Relaxed structures from a DFT study of Ru(acac)2(CO)2 adsorbed on Ru(0001) precovered with 1.9 acac per nm²

They can include metastable forms and reference structures, such as a clean host or a free molecule. Learned potentials proposed many of the starting structures, and made any amorphous part.

A slab (C27H35O12Ru101), relaxed in rev-vdW-DF2 with the first 50 atoms held:
175
Lattice="13.5531 0 0 -6.7765 11.7373 0 0 0 30" pbc="T T F"
Ru 0 1.565 6
Ru 2.711 1.565 6
Ru 5.421 1.565 6
Ru 8.132 1.565 6
Ru 10.842 1.565 6
Ru -1.355 3.912 6
Ru 1.355 3.912 6
Ru 4.066 3.912 6
Ru 6.777 3.912 6
Ru 9.487 3.912 6
Ru -2.711 6.26 6
Ru 0 6.26 6
Ru 2.711 6.26 6
Ru 5.421 6.26 6
Ru 8.132 6.26 6
Ru -4.066 8.607 6
Ru -1.355 8.607 6
Ru 1.355 8.607 6
Ru 4.066 8.607 6
Ru 6.776 8.607 6
Ru -5.421 10.955 6
Ru -2.711 10.955 6
Ru 0 10.955 6
Ru 2.711 10.955 6
Ru 5.421 10.955 6
Ru 1.355 0.782 8.138
Ru 4.066 0.782 8.138
Ru 6.777 0.782 8.138
Ru 9.487 0.782 8.138
Ru 12.198 0.782 8.138
Ru 0 3.13 8.138
Ru 2.711 3.13 8.138
Ru 5.421 3.13 8.138
Ru 8.132 3.13 8.138
Ru 10.843 3.13 8.138
Ru -1.355 5.477 8.138
Ru 1.355 5.477 8.138
Ru 4.066 5.477 8.138
Ru 6.777 5.477 8.138
Ru 9.487 5.477 8.138
Ru -2.711 7.825 8.138
Ru 0 7.825 8.138
Ru 2.711 7.825 8.138
Ru 5.421 7.825 8.138
Ru 8.132 7.825 8.138
Ru -4.066 10.172 8.138
Ru -1.355 10.172 8.138
Ru 1.355 10.172 8.138
Ru 4.066 10.172 8.138
Ru 6.777 10.172 8.138
Ru -0.005 1.571 10.269
Ru 2.73 1.572 10.266
Ru 5.407 1.553 10.264
Ru 8.143 1.559 10.281
Ru 10.844 1.563 10.269
Ru -1.348 3.915 10.267
Ru 1.372 3.917 10.272
Ru 4.075 3.925 10.27
Ru 6.796 3.917 10.267
Ru 9.493 3.918 10.289
Ru -2.712 6.266 10.266
Ru 0 6.26 10.269
Ru 2.721 6.263 10.263
Ru 5.43 6.258 10.275
Ru 8.129 6.257 10.294
Ru -4.064 8.597 10.281
Ru -1.352 8.607 10.282
Ru 1.357 8.614 10.278
Ru 4.064 8.606 10.272
Ru 6.783 8.609 10.275
Ru -5.432 10.957 10.264
Ru -2.707 10.961 10.279
Ru 0.004 10.955 10.276
Ru 2.713 10.958 10.295
Ru 5.42 10.962 10.272
Ru 1.348 0.791 12.317
Ru 6.775 0.793 12.335
Ru 5.457 3.099 12.294
Ru 8.165 3.118 12.32
Ru 0.009 3.186 12.303
Ru 10.887 3.162 12.32
Ru -1.311 5.455 12.296
Ru 1.339 5.47 12.304
Ru 0.019 7.793 12.35
Ru 2.722 7.83 12.293
Ru 5.434 7.853 12.305
Ru -4.083 10.192 12.345
Ru -1.344 10.182 12.339
Ru 6.77 10.176 12.292
Ru 4.078 0.801 12.385
Ru 9.526 0.793 12.352
Ru 12.243 0.806 12.44
Ru 2.728 3.185 12.422
Ru 6.786 5.445 12.403
Ru 4.017 5.517 12.438
Ru 9.517 5.482 12.364
Ru -2.686 7.816 12.367
Ru 8.118 7.827 12.357
Ru 1.38 10.152 12.422
Ru 4.086 10.154 12.361
C 2.874 1.748 13.882
H -4.655 10.663 14.109
O 1.882 1.065 14.346
H 6.421 1.077 14.279
O 9.954 0.872 14.363
C 11.215 1.33 14.378
O 5.619 3.101 14.386
H 10.772 3.496 14.445
C 4.91 5.948 14.437
O 8.279 7.933 14.443
O -1.045 10.163 14.376
C 0.185 10.665 14.401
H 8.383 2.777 14.501
C 6.576 4.04 14.55
O 3.768 5.203 14.485
O 9.852 5.561 14.481
O 0.33 7.671 14.455
C -4.096 8.516 14.451
O 4.387 10.122 14.493
C 12.36 0.429 14.599
C 6.266 5.414 14.569
C -2.847 7.784 14.586
C 1.356 9.816 14.616
H 5.55 7.994 14.669
H 3.779 7.755 14.807
C -4.065 9.968 14.818
C 7.034 0.342 14.892
C -2.836 6.394 14.918
H 8.054 0.696 15.047
C 11.346 2.703 14.991
H 7.007 6.088 15.014
C 4.755 7.314 15.033
H -2.016 8.375 14.976
H -3.069 10.373 15.009
C 5.292 10.83 15.029
H -0.32 0.897 15.06
H -1.165 3.026 15.098
C 1.102 8.465 15.065
H 2.201 10.327 15.084
Ru 3.644 3.247 15.178
C 7.839 3.508 15.152
H -0.964 5.423 15.319
H 8.536 4.307 15.413
H -4.716 10.122 15.697
H 6.462 0.402 15.836
C 1.969 3.49 15.85
C -1.8 5.879 15.88
H 6.671 9.443 15.906
H 10.86 2.675 15.987
H 7.56 2.918 16.045
H 4.874 7.241 16.133
O 3.894 1.445 16.195
C 6.004 10.261 16.23
O 0.916 3.677 16.318
H 1.899 6.922 16.34
C 1.657 7.994 16.383
H -2.242 5.094 16.51
H -1.382 6.681 16.501
H 2.537 8.577 16.683
O 4.638 4.22 16.772
H 6.595 11.023 16.753
H 5.265 9.823 16.917
H -1.927 10.936 17.026
H 0.877 8.136 17.152
C 4.483 1.297 17.32
C 5.159 3.661 17.795
C -2.294 11.607 17.818
H -3.33 11.305 18.04
C 5.102 2.291 18.098
H 6.716 5.083 18.152
C 5.9 4.602 18.714
H -1.684 11.482 18.721
H 5.579 1.968 19.022
H 5.221 5.401 19.046
H 6.316 4.091 19.59

A slab (C27H35O12Ru101), relaxed in rev-vdW-DF2 with the first 50 atoms held:
175
Lattice="13.5531 0 0 -6.7765 11.7373 0 0 0 30" pbc="T T F"
Ru 0 1.565 6
Ru 2.711 1.565 6
Ru 5.421 1.565 6
Ru 8.132 1.565 6
Ru 10.842 1.565 6
Ru -1.355 3.912 6
Ru 1.355 3.912 6
Ru 4.066 3.912 6
Ru 6.777 3.912 6
Ru 9.487 3.912 6
Ru -2.711 6.26 6
Ru 0 6.26 6
Ru 2.711 6.26 6
Ru 5.421 6.26 6
Ru 8.132 6.26 6
Ru -4.066 8.607 6
Ru -1.355 8.607 6
Ru 1.355 8.607 6
Ru 4.066 8.607 6
Ru 6.776 8.607 6
Ru -5.421 10.955 6
Ru -2.711 10.955 6
Ru 0 10.955 6
Ru 2.711 10.955 6
Ru 5.421 10.955 6
Ru 1.355 0.782 8.138
Ru 4.066 0.782 8.138
Ru 6.777 0.782 8.138
Ru 9.487 0.782 8.138
Ru 12.198 0.782 8.138
Ru 0 3.13 8.138
Ru 2.711 3.13 8.138
Ru 5.421 3.13 8.138
Ru 8.132 3.13 8.138
Ru 10.843 3.13 8.138
Ru -1.355 5.477 8.138
Ru 1.355 5.477 8.138
Ru 4.066 5.477 8.138
Ru 6.777 5.477 8.138
Ru 9.487 5.477 8.138
Ru -2.711 7.825 8.138
Ru 0 7.825 8.138
Ru 2.711 7.825 8.138
Ru 5.421 7.825 8.138
Ru 8.132 7.825 8.138
Ru -4.066 10.172 8.138
Ru -1.355 10.172 8.138
Ru 1.355 10.172 8.138
Ru 4.066 10.172 8.138
Ru 6.777 10.172 8.138
Ru 5.415 1.548 10.24
Ru -2.719 10.96 10.229
Ru -0.006 1.559 10.295
Ru 2.709 1.576 10.263
Ru 8.14 1.576 10.287
Ru 10.837 1.558 10.269
Ru -1.346 3.901 10.273
Ru 1.349 3.909 10.295
Ru 4.065 3.915 10.258
Ru 6.811 3.923 10.261
Ru 9.487 3.905 10.26
Ru 2.712 6.249 10.276
Ru -2.7 6.261 10.297
Ru 0 6.261 10.277
Ru 5.425 6.27 10.266
Ru 8.134 6.262 10.276
Ru -4.053 8.603 10.273
Ru -1.36 8.607 10.26
Ru 1.368 8.607 10.28
Ru 4.058 8.598 10.305
Ru 6.776 8.604 10.274
Ru 0.013 10.947 10.277
Ru -5.428 10.95 10.271
Ru 2.723 10.961 10.291
Ru 5.407 10.955 10.276
Ru 6.752 0.75 12.314
Ru 1.367 0.763 12.344
Ru -0.001 3.122 12.318
Ru 5.463 3.068 12.26
Ru 10.83 3.145 12.32
Ru 4.113 5.449 12.327
Ru 9.49 5.435 12.303
Ru 1.366 5.5 12.343
Ru 5.461 7.836 12.322
Ru 8.173 7.826 12.348
Ru -0.056 7.864 12.324
Ru 1.362 10.174 12.322
Ru 6.775 10.162 12.302
Ru 4.102 0.785 12.366
Ru 9.496 0.77 12.38
Ru 8.086 3.134 12.428
Ru 2.74 3.185 12.42
Ru -1.332 5.433 12.355
Ru 6.794 5.493 12.41
Ru 2.688 7.78 12.354
Ru 4.055 10.127 12.376
Ru -4.082 10.169 12.366
Ru -1.354 10.252 12.364
Ru 12.237 0.758 12.463
Ru -2.729 7.761 12.452
C 2.984 1.763 13.86
O -4.107 7.979 14.102
O -1.33 8.112 14.054
O 5.897 2.622 14.246
O 1.786 6.683 14.166
C -1.434 9.47 14.347
O 9.959 0.835 14.363
O 2.015 1.072 14.354
C 11.238 1.242 14.38
C 7.128 3.283 14.449
O 4.52 5.116 14.358
O -0.807 5.364 14.365
C -4.054 9.352 14.375
H 10.873 3.407 14.501
C 7.006 4.748 14.517
C 5.832 5.564 14.47
C -2.775 10.025 14.469
O 4.285 9.994 14.495
C 12.335 0.261 14.592
H 5.214 7.642 14.72
H 7.43 9.502 14.933
H 0.635 9.735 14.933
C 11.455 2.597 15.013
H -1.04 2.892 15.043
H 7.866 5.245 14.982
H -2.818 11.005 14.954
H -0.345 0.68 15.103
Ru 4.001 3.173 15.087
C 5.072 10.746 15.13
C 5.897 6.896 15.177
H 6.92 7.293 15.176
C -5.135 9.786 15.333
C -0.377 9.975 15.306
H 8.114 1.596 15.389
C 1.487 6.93 15.41
H -0.45 11.067 15.418
C -0.844 5.981 15.48
H -2.935 6.397 15.537
H -5.105 10.873 15.483
C 7.892 2.65 15.591
H 2.927 8.512 15.575
H 8.844 3.17 15.757
C 2.347 3.562 15.775
H 11.053 2.57 16.044
C 0.295 6.587 16.048
O 4.022 1.386 16.16
C -2.157 6.013 16.218
H 5.56 6.752 16.221
C 2.537 7.677 16.176
O 1.303 3.686 16.274
H -5 9.272 16.306
H -0.495 9.493 16.296
H 3.378 6.989 16.363
H 7.287 2.724 16.513
H -2.441 4.991 16.517
C 5.335 10.416 16.574
O 5.033 4.05 16.691
H 5.342 9.33 16.737
H 6.272 10.864 16.929
H -2.115 6.646 17.113
H 0.202 6.92 17.083
H 2.158 8.05 17.137
H 4.508 10.845 17.167
C 4.279 1.28 17.411
H -2.107 10.907 17.427
H -3.781 11.348 17.79
C 5.138 3.576 17.871
C -2.733 11.634 17.965
C 4.749 2.288 18.268
H 6.784 4.78 18.519
C 5.775 4.513 18.867
H 5.192 5.445 18.917
H -2.512 11.575 19.037
H 4.9 2.02 19.312
H 5.844 4.073 19.869

A slab (C27H35O12Ru101), relaxed in rev-vdW-DF2 with the first 50 atoms held:
175
Lattice="13.5531 0 0 -6.7765 11.7373 0 0 0 30" pbc="T T F"
Ru 0 1.565 6
Ru 2.711 1.565 6
Ru 5.421 1.565 6
Ru 8.132 1.565 6
Ru 10.842 1.565 6
Ru -1.355 3.912 6
Ru 1.355 3.912 6
Ru 4.066 3.912 6
Ru 6.777 3.912 6
Ru 9.487 3.912 6
Ru -2.711 6.26 6
Ru 0 6.26 6
Ru 2.711 6.26 6
Ru 5.421 6.26 6
Ru 8.132 6.26 6
Ru -4.066 8.607 6
Ru -1.355 8.607 6
Ru 1.355 8.607 6
Ru 4.066 8.607 6
Ru 6.776 8.607 6
Ru -5.421 10.955 6
Ru -2.711 10.955 6
Ru 0 10.955 6
Ru 2.711 10.955 6
Ru 5.421 10.955 6
Ru 1.355 0.782 8.138
Ru 4.066 0.782 8.138
Ru 6.777 0.782 8.138
Ru 9.487 0.782 8.138
Ru 12.198 0.782 8.138
Ru 0 3.13 8.138
Ru 2.711 3.13 8.138
Ru 5.421 3.13 8.138
Ru 8.132 3.13 8.138
Ru 10.843 3.13 8.138
Ru -1.355 5.477 8.138
Ru 1.355 5.477 8.138
Ru 4.066 5.477 8.138
Ru 6.777 5.477 8.138
Ru 9.487 5.477 8.138
Ru -2.711 7.825 8.138
Ru 0 7.825 8.138
Ru 2.711 7.825 8.138
Ru 5.421 7.825 8.138
Ru 8.132 7.825 8.138
Ru -4.066 10.172 8.138
Ru -1.355 10.172 8.138
Ru 1.355 10.172 8.138
Ru 4.066 10.172 8.138
Ru 6.777 10.172 8.138
Ru -2.706 6.277 10.245
Ru 0.007 1.564 10.287
Ru 2.697 1.558 10.252
Ru 5.419 1.571 10.29
Ru 8.122 1.556 10.278
Ru 10.831 1.566 10.283
Ru -1.364 3.923 10.278
Ru 1.346 3.917 10.272
Ru 4.046 3.914 10.259
Ru 6.774 3.925 10.261
Ru 9.501 3.9 10.255
Ru 2.708 6.25 10.275
Ru -0.022 6.258 10.321
Ru 5.419 6.25 10.277
Ru 8.121 6.267 10.262
Ru -4.05 8.626 10.27
Ru -1.354 8.615 10.286
Ru 1.353 8.592 10.256
Ru 4.067 8.613 10.264
Ru 6.772 8.6 10.273
Ru -5.431 10.949 10.28
Ru -2.706 10.963 10.27
Ru -0.012 10.959 10.262
Ru 2.724 10.968 10.266
Ru 5.427 10.952 10.273
Ru 4.051 0.805 12.326
Ru 12.171 0.794 12.342
Ru 0.005 3.124 12.341
Ru 8.148 3.128 12.305
Ru 10.798 3.102 12.321
Ru 5.431 3.2 12.325
Ru 9.469 5.424 12.276
Ru 1.373 5.5 12.327
Ru 2.707 7.776 12.287
Ru 5.399 7.806 12.342
Ru 1.359 10.102 12.273
Ru -4.032 10.191 12.335
Ru 6.767 10.151 12.335
Ru 1.359 0.775 12.354
Ru 6.747 0.801 12.411
Ru 9.428 0.777 12.367
Ru 2.677 3.112 12.433
Ru 4.089 5.425 12.36
Ru 6.861 5.509 12.398
Ru -2.704 7.811 12.35
Ru 0.064 7.839 12.367
Ru 8.157 7.852 12.351
Ru -1.333 10.178 12.407
Ru 4.046 10.154 12.368
Ru -1.369 5.47 12.5
O 4.637 4.184 14.109
C -1.166 4.447 14.102
O 0.773 9.489 14.142
H 12.491 1.222 14.192
O 8.943 0.471 14.345
H 4.354 1.692 14.31
C 3.328 2.155 14.284
O 8.985 5.128 14.26
C 3.414 3.615 14.387
C 7.793 5.889 14.435
O -3.063 7.511 14.41
O 4.958 7.739 14.445
C -0.365 10.219 14.44
O 6.434 10.181 14.363
C 5.238 10.745 14.393
O 1.397 0.799 14.493
C 7.665 0.837 14.524
O -0.442 3.545 14.549
C 8.02 7.344 14.496
C -4.311 8.06 14.495
H -3.6 10.13 14.481
C -0.241 11.689 14.491
C 4.033 9.947 14.562
C 11.965 0.442 14.851
H 8.134 2.919 14.903
H 7.178 7.92 14.889
C 4.133 8.563 14.947
H 5.664 0.391 14.987
H 2.463 5.423 15.04
H 3.172 10.487 14.965
H 10.955 0.788 15.085
C 2.353 1.371 15.064
C -4.296 9.457 15.053
H -5.294 9.9 15.108
Ru -2.714 5.517 15.181
C 7.524 2.103 15.329
H 6.48 2.434 15.399
C 2.591 4.386 15.386
H 6.521 4.392 15.378
H 1.593 3.949 15.519
H -1.41 8.612 15.464
C 6.915 5.389 15.566
H 2.188 8.019 15.576
C -1.06 9.634 15.649
H 12.629 0.535 15.729
H 6.059 6.065 15.681
C 10.815 3.902 16.041
C 3.204 8.067 16.014
H -1.907 10.254 15.966
O -0.974 6.126 16.146
H -3.849 9.415 16.064
H 7.915 1.916 16.346
H 3.119 4.411 16.36
H 3.504 7.069 16.354
C 2.541 1.175 16.538
H 7.507 5.387 16.498
H -0.328 9.623 16.479
H 3.516 0.691 16.722
O 10.741 2.919 16.657
O 9.693 6.323 16.712
H 3.156 8.772 16.857
H 1.74 0.55 16.951
H 2.57 2.145 17.058
C -0.94 6.583 17.339
H 1.136 6.07 17.487
H 0.8 7.812 17.525
C -3.394 6.806 17.804
C 0.447 6.83 17.876
C -2.043 6.904 18.154
H 8.444 8.012 18.232
C 9.096 7.297 18.756
H 0.464 6.831 18.973
H 8.463 6.452 19.064
H -1.818 7.305 19.142
H -4.03 7.773 19.646

A slab (C27H35O12Ru101), relaxed in rev-vdW-DF2 with the first 50 atoms held:
175
Lattice="13.5531 0 0 -6.7765 11.7373 0 0 0 30" pbc="T T F"
Ru 0 1.565 6
Ru 2.711 1.565 6
Ru 5.421 1.565 6
Ru 8.132 1.565 6
Ru 10.842 1.565 6
Ru -1.355 3.912 6
Ru 1.355 3.912 6
Ru 4.066 3.912 6
Ru 6.777 3.912 6
Ru 9.487 3.912 6
Ru -2.711 6.26 6
Ru 0 6.26 6
Ru 2.711 6.26 6
Ru 5.421 6.26 6
Ru 8.132 6.26 6
Ru -4.066 8.607 6
Ru -1.355 8.607 6
Ru 1.355 8.607 6
Ru 4.066 8.607 6
Ru 6.776 8.607 6
Ru -5.421 10.955 6
Ru -2.711 10.955 6
Ru 0 10.955 6
Ru 2.711 10.955 6
Ru 5.421 10.955 6
Ru 1.355 0.782 8.138
Ru 4.066 0.782 8.138
Ru 6.777 0.782 8.138
Ru 9.487 0.782 8.138
Ru 12.198 0.782 8.138
Ru 0 3.13 8.138
Ru 2.711 3.13 8.138
Ru 5.421 3.13 8.138
Ru 8.132 3.13 8.138
Ru 10.843 3.13 8.138
Ru -1.355 5.477 8.138
Ru 1.355 5.477 8.138
Ru 4.066 5.477 8.138
Ru 6.777 5.477 8.138
Ru 9.487 5.477 8.138
Ru -2.711 7.825 8.138
Ru 0 7.825 8.138
Ru 2.711 7.825 8.138
Ru 5.421 7.825 8.138
Ru 8.132 7.825 8.138
Ru -4.066 10.172 8.138
Ru -1.355 10.172 8.138
Ru 1.355 10.172 8.138
Ru 4.066 10.172 8.138
Ru 6.777 10.172 8.138
Ru 10.845 1.558 10.249
Ru 1.35 3.916 10.249
Ru -5.417 10.959 10.249
Ru -0.001 1.565 10.253
Ru 2.719 1.569 10.262
Ru 5.428 1.555 10.284
Ru 8.142 1.56 10.268
Ru -1.363 3.917 10.264
Ru 4.051 3.918 10.264
Ru 6.777 3.892 10.281
Ru 9.488 3.895 10.269
Ru -2.704 6.268 10.287
Ru 0.004 6.269 10.275
Ru 2.699 6.255 10.267
Ru 5.404 6.272 10.28
Ru 8.152 6.268 10.283
Ru -4.064 8.617 10.27
Ru -1.361 8.607 10.288
Ru 1.355 8.6 10.286
Ru 4.055 8.608 10.285
Ru 6.79 8.616 10.267
Ru -2.707 10.945 10.275
Ru 5.42 10.945 10.262
Ru 0.005 10.96 10.286
Ru 2.702 10.957 10.275
Ru 1.351 0.819 12.314
Ru 4.06 0.754 12.324
Ru 12.234 0.77 12.315
Ru -0.025 3.105 12.316
Ru 5.358 3.174 12.325
Ru 9.483 5.398 12.335
Ru -1.328 5.48 12.326
Ru 6.779 5.476 12.277
Ru -0.053 7.847 12.34
Ru 5.495 7.857 12.33
Ru 1.366 10.115 12.337
Ru -1.307 10.208 12.338
Ru 4.051 10.192 12.323
Ru 9.539 0.73 12.406
Ru 6.763 0.806 12.378
Ru 2.667 3.099 12.399
Ru 10.896 3.107 12.409
Ru 8.077 3.165 12.45
Ru 1.291 5.461 12.405
Ru 4.122 5.502 12.433
Ru -2.722 7.798 12.379
Ru 2.738 7.825 12.374
Ru 8.129 7.763 12.441
Ru -4.048 10.238 12.402
Ru 6.768 10.219 12.407
O 7.606 1.837 14.06
O 4.643 4.197 14.06
O 8.946 4.265 14.076
O 3.218 6.587 14.053
O 6.74 7.949 14.08
O -4.038 8.018 14.062
C 8.827 1.233 14.369
C 10.099 3.541 14.38
C 3.435 3.574 14.373
C 2.086 5.832 14.372
C 6.788 9.309 14.378
C -4.132 9.376 14.368
C 10.007 2.092 14.471
C 2.238 4.387 14.488
C -5.469 9.961 14.47
H 10.845 1.626 14.996
H 4.443 1.777 14.998
H 1.425 3.907 15.039
H -2.398 5.306 15.023
H 0.906 7.522 15.024
H 4.731 9.316 15.018
H -5.489 10.923 14.991
H -2.091 9.538 15.061
H 1.152 11.133 15.061
C 3.618 2.426 15.338
C 5.702 9.72 15.35
C 8.688 0.124 15.389
H 2.703 1.823 15.41
C 10.99 4.27 15.363
C 1.194 6.519 15.38
C -3.105 9.82 15.389
H 5.62 10.813 15.409
H -1.589 3.775 15.464
H -3.135 10.91 15.529
H 2.863 11.332 15.529
H 0.21 1.847 15.571
H 0.283 5.934 15.569
H 4.656 6.462 15.925
H 5.562 4.984 16.206
H 3.862 2.825 16.339
H 1.748 6.626 16.329
H 8.367 0.549 16.359
H 10.501 4.309 16.354
H -3.305 9.326 16.358
H 5.918 9.314 16.356
C -0.011 1.545 16.612
H -0.024 0.45 16.66
C 5.254 5.929 16.682
H -1.011 1.933 16.859
H 6.149 6.517 16.92
C 1.001 2.127 17.565
O 0.949 3.405 17.677
O 3.337 4.983 17.679
C 4.418 5.644 17.896
H 1.811 0.2 17.958
C 1.906 1.259 18.197
H 4.948 0.779 18.718
O 0.27 6.895 18.832
C 0.937 5.956 18.944
C 3.012 1.631 18.984
H -3.076 11.313 19.135
Ru 1.984 4.43 19.158
C 4.862 6.096 19.151
H 5.809 6.633 19.162
C 4.05 0.596 19.329
O 3.254 2.808 19.421
H 4.346 0.7 20.381
C 4.245 5.899 20.394
C 0.784 3.821 20.45
O 3.129 5.308 20.618
O 0.044 3.451 21.257
H 5.878 6.888 21.431
C 4.913 6.415 21.643
H 4.253 7.142 22.139
H 5.061 5.582 22.346
